Relaxed structures from a DFT study of a free-standing (10-10) film of 12 cation layers cut from α (corundum, R-3c) Al2O3; indexed on a 4.8 × 4.8 × 13.0 Å cell, with 2 × (O replaced by 2 F) on each face per 62 Å² cell

They can include metastable forms, forms that only their symmetry keeps from distorting, and reference structures, such as a clean host or a free molecule. Many lattices were held, and may come from another functional. Learned potentials proposed many of the starting structures, and made any amorphous part.

A film (48 Al, 8 F and 68 O atoms), relaxed in r2SCAN+rVV10:
124
Lattice="4.7496 0 0 0 12.9631 0 0 0 31.7" pbc="T T F"
F 2.638 0.107 7.023
F 2.302 6.218 7.273
O 2.797 3.098 7.512
O 2.011 9.39 7.508
Al 2.369 1.473 7.976
Al 2.438 7.792 8.059
Al 2.192 4.466 8.333
F 4.141 11.605 8.316
F 0.533 5.118 8.397
Al 2.604 10.733 8.389
O 0.683 1.218 8.465
O 4.134 7.651 8.502
O 1.675 11.746 9.503
Al 0.162 12.757 9.546
O 3.281 1.203 9.593
O 3.062 5.336 9.608
O 1.515 7.649 9.648
Al 4.602 6.244 9.652
Al 0.03 2.334 9.751
O 1.548 3.313 9.84
Al 0.017 8.779 9.787
O 3.243 9.76 9.843
O 0.761 1.063 10.95
Al 2.382 1.942 11.04
O 3.818 3.232 11.049
O 4.029 7.554 10.997
O 0.966 9.71 11.048
Al 2.423 11.07 11.042
Al 2.337 4.565 11.068
Al 2.402 8.416 11.093
O 4.064 11.927 11.098
O 0.699 5.443 11.151
O 1.638 3.252 12.327
O 3.131 9.736 12.326
Al 0.003 0.237 12.393
Al 4.734 4.086 12.414
O 3.286 5.395 12.438
Al 0.018 6.707 12.445
Al 0.033 10.575 12.408
O 1.478 11.879 12.406
O 3.109 1.086 12.516
O 1.662 7.568 12.548
O 0.734 5.407 13.685
O 4.036 11.886 13.658
O 0.926 1.076 13.78
Al 2.377 2.403 13.788
Al 2.386 6.244 13.805
O 3.844 7.564 13.807
Al 2.393 8.889 13.808
Al 2.383 12.729 13.78
O 4.026 3.241 13.9
O 0.744 9.729 13.903
O 3.109 1.079 15.04
Al 0.007 1.92 15.148
O 1.662 7.568 15.063
O 1.462 3.242 15.162
Al 0.01 4.561 15.164
Al 0.016 8.406 15.173
O 3.31 9.728 15.172
Al 0.011 11.046 15.153
O 3.114 5.405 15.281
O 1.657 11.885 15.267
O 4.03 3.243 16.414
O 0.739 9.726 16.429
Al 2.38 0.242 16.522
Al 2.385 4.087 16.531
O 0.933 5.406 16.533
Al 2.389 6.728 16.547
Al 2.385 10.565 16.542
O 3.835 11.883 16.523
O 0.734 1.08 16.633
O 4.036 7.569 16.656
O 3.119 5.407 17.794
O 1.652 11.882 17.793
O 3.301 1.084 17.888
Al 0.009 2.404 17.889
Al 0.018 6.245 17.907
O 1.47 7.572 17.915
Al 0.013 8.882 17.915
Al 0.002 12.722 17.888
O 1.661 3.242 18.01
O 3.11 9.726 18.038
O 0.733 1.08 19.148
Al 2.377 1.941 19.25
O 4.036 7.563 19.18
O 3.858 3.254 19.257
Al 2.411 4.563 19.281
Al 2.393 8.412 19.303
O 0.918 9.732 19.29
Al 2.363 11.036 19.288
O 0.758 5.397 19.369
O 4.015 11.876 19.37
O 1.696 3.206 20.544
Al 4.743 0.234 20.603
Al 0.058 4.085 20.627
O 3.327 5.417 20.647
O 3.083 9.685 20.598
O 1.43 11.902 20.647
O 3.116 1.095 20.698
Al 0.014 6.708 20.657
O 1.635 7.586 20.746
Al 4.724 10.543 20.654
O 0.847 5.337 21.856
Al 2.365 6.315 21.945
O 3.903 11.853 21.853
Al 2.378 12.833 21.909
O 0.88 1 22.047
Al 2.543 2.405 22.042
O 4.083 3.313 22.086
O 3.864 7.446 22.104
Al 2.236 8.856 22.151
O 0.723 9.868 22.194
O 3.011 0.998 23.193
O 1.713 7.431 23.232
F 1.861 3.53 23.296
Al 4.544 10.882 23.308
Al 0.202 4.183 23.362
F 3.007 10.008 23.381
Al 4.707 0.859 23.637
Al 0.026 7.175 23.721
O 4.347 5.55 24.184
O 0.385 12.225 24.19
F 0.09 2.434 24.421
F 4.505 8.538 24.677

A film (48 Al, 8 F and 68 O atoms), relaxed in r2SCAN+rVV10:
124
Lattice="4.7496 0 0 0 12.9631 0 0 0 31.6" pbc="T T F"
F 2.619 0.1 6.978
F 2.286 6.215 7.223
O 2.778 3.094 7.46
O 1.994 9.39 7.455
Al 2.352 1.47 7.928
Al 2.421 7.791 8.006
Al 2.177 4.463 8.282
F 0.517 5.114 8.347
Al 2.587 10.734 8.337
F 4.127 11.602 8.266
O 0.665 1.216 8.416
O 4.118 7.65 8.448
O 3.265 1.202 9.545
O 1.659 11.745 9.454
Al 0.145 12.755 9.498
O 3.047 5.332 9.557
Al 4.586 6.243 9.6
O 1.498 7.647 9.594
Al 0.016 2.331 9.704
Al 0.001 8.778 9.734
O 1.533 3.31 9.792
O 3.227 9.758 9.79
O 0.745 1.061 10.904
O 4.012 7.551 10.943
Al 2.367 1.939 10.994
O 3.803 3.229 11.003
Al 2.321 4.562 11.018
Al 2.386 8.414 11.039
O 0.95 9.709 10.995
Al 2.407 11.069 10.992
O 4.048 11.926 11.049
O 0.683 5.44 11.1
Al 4.738 0.236 12.348
O 1.622 3.249 12.281
O 3.116 9.734 12.272
Al 4.718 4.083 12.368
O 3.271 5.391 12.388
Al 0.003 6.704 12.391
Al 0.017 10.574 12.356
O 1.463 11.879 12.358
O 3.094 1.085 12.472
O 1.646 7.565 12.493
O 0.718 5.402 13.636
O 4.021 11.885 13.609
O 0.91 1.075 13.738
Al 2.361 2.401 13.745
Al 2.368 12.728 13.736
Al 2.371 6.24 13.754
O 3.828 7.561 13.751
Al 2.378 8.887 13.753
O 0.729 9.727 13.847
O 4.011 3.239 13.86
O 3.094 1.079 15
O 1.646 7.563 15.006
Al 4.741 1.916 15.113
O 1.447 3.237 15.124
Al 4.744 4.555 15.118
Al 0.001 8.404 15.113
O 3.294 9.728 15.115
Al 4.744 11.047 15.104
O 3.098 5.399 15.234
O 1.641 11.885 15.218
O 4.016 3.239 16.382
O 0.724 9.725 16.366
Al 2.367 0.246 16.487
Al 2.369 4.077 16.496
O 0.92 5.397 16.485
Al 2.376 6.72 16.487
Al 2.369 10.57 16.482
O 3.822 11.888 16.476
O 0.719 1.082 16.6
O 4.022 7.562 16.593
O 1.636 11.886 17.74
O 3.104 5.398 17.753
Al 0.003 6.238 17.847
O 1.454 7.565 17.848
Al 4.747 8.885 17.846
O 3.285 1.087 17.861
Al 4.743 2.396 17.865
Al 4.737 12.724 17.854
O 1.646 3.239 17.991
O 3.094 9.723 17.964
O 0.72 1.077 19.127
O 4.023 7.56 19.106
O 3.839 3.247 19.242
Al 2.393 4.551 19.243
Al 2.38 8.421 19.208
O 0.898 9.734 19.211
Al 2.345 11.043 19.232
Al 2.364 1.927 19.252
O 0.742 5.391 19.327
O 3.998 11.877 19.318
O 3.06 9.686 20.499
Al 4.742 0.223 20.605
O 1.674 3.2 20.55
Al 0.033 4.058 20.607
O 3.327 5.417 20.603
Al 0.014 6.712 20.561
Al 4.698 10.563 20.581
O 1.429 11.896 20.597
O 3.121 1.101 20.695
O 1.64 7.575 20.656
O 0.855 5.368 21.808
O 3.908 11.815 21.808
Al 2.379 6.349 21.865
Al 2.39 12.795 21.895
O 3.877 7.478 22.004
Al 2.214 8.884 22
O 0.675 9.795 22.043
O 0.89 0.96 22.053
Al 2.523 2.372 22.101
O 4.037 3.381 22.146
O 1.747 7.477 23.15
O 3.041 0.948 23.182
F 1.755 3.524 23.332
Al 0.216 4.394 23.262
F 2.895 10.01 23.255
Al 4.553 10.665 23.316
Al 0.051 7.335 23.593
Al 4.728 0.695 23.67
O 4.374 5.737 24.144
O 0.405 12.033 24.138
F 4.665 8.909 24.378
F 0.248 2.063 24.622

A film (48 Al, 8 F and 68 O atoms), relaxed in r2SCAN+rVV10:
124
Lattice="4.7496 0 0 0 12.9631 0 0 0 31.6" pbc="T T F"
F 2.629 0.111 7.011
F 2.291 6.21 7.272
O 2.784 3.099 7.507
O 1.998 9.382 7.502
Al 2.358 1.473 7.969
Al 2.426 7.785 8.057
Al 2.181 4.464 8.331
F 4.127 11.601 8.307
F 0.521 5.115 8.399
Al 2.591 10.726 8.382
O 0.671 1.216 8.458
O 4.123 7.646 8.499
O 1.662 11.741 9.495
Al 0.149 12.753 9.537
O 3.27 1.202 9.586
O 3.049 5.333 9.608
O 1.504 7.644 9.646
Al 0.02 2.331 9.747
Al 4.59 6.24 9.652
O 1.537 3.31 9.837
Al 0.006 8.774 9.782
O 3.232 9.755 9.837
O 0.75 1.059 10.943
Al 2.371 1.938 11.034
O 3.807 3.229 11.047
O 4.017 7.549 10.994
O 0.955 9.705 11.043
Al 2.412 11.065 11.034
Al 2.325 4.561 11.068
Al 2.391 8.411 11.09
O 4.052 11.923 11.09
O 0.687 5.439 11.152
O 1.626 3.248 12.325
O 3.121 9.731 12.32
Al 4.743 0.233 12.386
Al 4.721 4.082 12.414
O 3.274 5.39 12.44
Al 0.006 6.703 12.445
Al 0.022 10.571 12.402
O 1.468 11.876 12.397
O 3.1 1.082 12.509
O 1.65 7.563 12.546
O 4.028 11.882 13.65
O 0.721 5.403 13.689
O 0.916 1.074 13.774
Al 2.364 2.401 13.786
Al 2.373 6.24 13.808
O 3.832 7.558 13.806
Al 2.383 8.885 13.803
Al 2.376 12.725 13.77
O 4.013 3.239 13.9
O 0.735 9.724 13.895
O 3.1 1.076 15.03
Al 4.746 1.916 15.142
O 1.65 7.562 15.063
Al 0.006 11.04 15.145
O 1.447 3.241 15.164
Al 4.744 4.558 15.169
Al 0.004 8.4 15.172
O 3.303 9.722 15.163
O 3.098 5.402 15.291
O 1.653 11.879 15.255
O 4.01 3.241 16.412
O 0.734 9.719 16.42
Al 2.373 0.231 16.506
Al 2.366 4.086 16.539
O 0.915 5.4 16.55
Al 2.381 10.557 16.535
O 3.836 11.88 16.513
O 0.728 1.077 16.623
Al 2.376 6.727 16.551
O 4.025 7.562 16.656
O 3.1 5.407 17.816
O 1.657 11.879 17.78
O 3.292 1.079 17.866
Al 4.737 2.399 17.88
Al 0.001 6.249 17.922
O 1.455 7.556 17.923
Al 0.005 8.886 17.913
Al 0.006 12.714 17.88
O 1.628 3.248 18.012
O 3.111 9.722 18.018
O 0.716 1.081 19.132
Al 2.359 1.92 19.204
O 3.805 3.252 19.242
O 4.025 7.566 19.175
Al 2.383 4.586 19.315
Al 2.369 8.39 19.324
O 0.94 9.717 19.276
Al 2.393 11.031 19.272
O 0.725 5.399 19.439
O 4.043 11.868 19.371
O 1.605 3.205 20.527
O 3.139 9.7 20.549
Al 0.013 0.218 20.604
Al 4.73 4.084 20.603
Al 0.029 10.557 20.648
O 1.479 11.899 20.623
O 3.093 1.043 20.658
O 3.312 5.448 20.698
Al 4.729 6.75 20.663
O 1.642 7.516 20.775
Al 2.42 2.277 21.88
O 4.055 11.899 21.916
O 0.889 1.053 22.02
O 3.849 3.314 21.973
Al 2.416 12.73 22.02
O 0.839 5.22 22.105
O 3.865 7.51 22.102
Al 2.458 8.926 22.133
O 0.832 9.77 22.081
Al 2.346 6.309 22.18
O 3.001 1.164 23.17
Al 4.621 4.225 23.252
O 1.622 7.602 23.274
Al 0.127 8.538 23.283
F 1.73 11.767 23.306
O 3.481 9.709 23.375
Al 0.038 11.04 23.427
Al 4.693 1.327 23.569
F 3.28 5.324 23.583
O 0.503 2.887 24.138
F 4.639 12.665 24.405
F 0.723 9.813 24.589
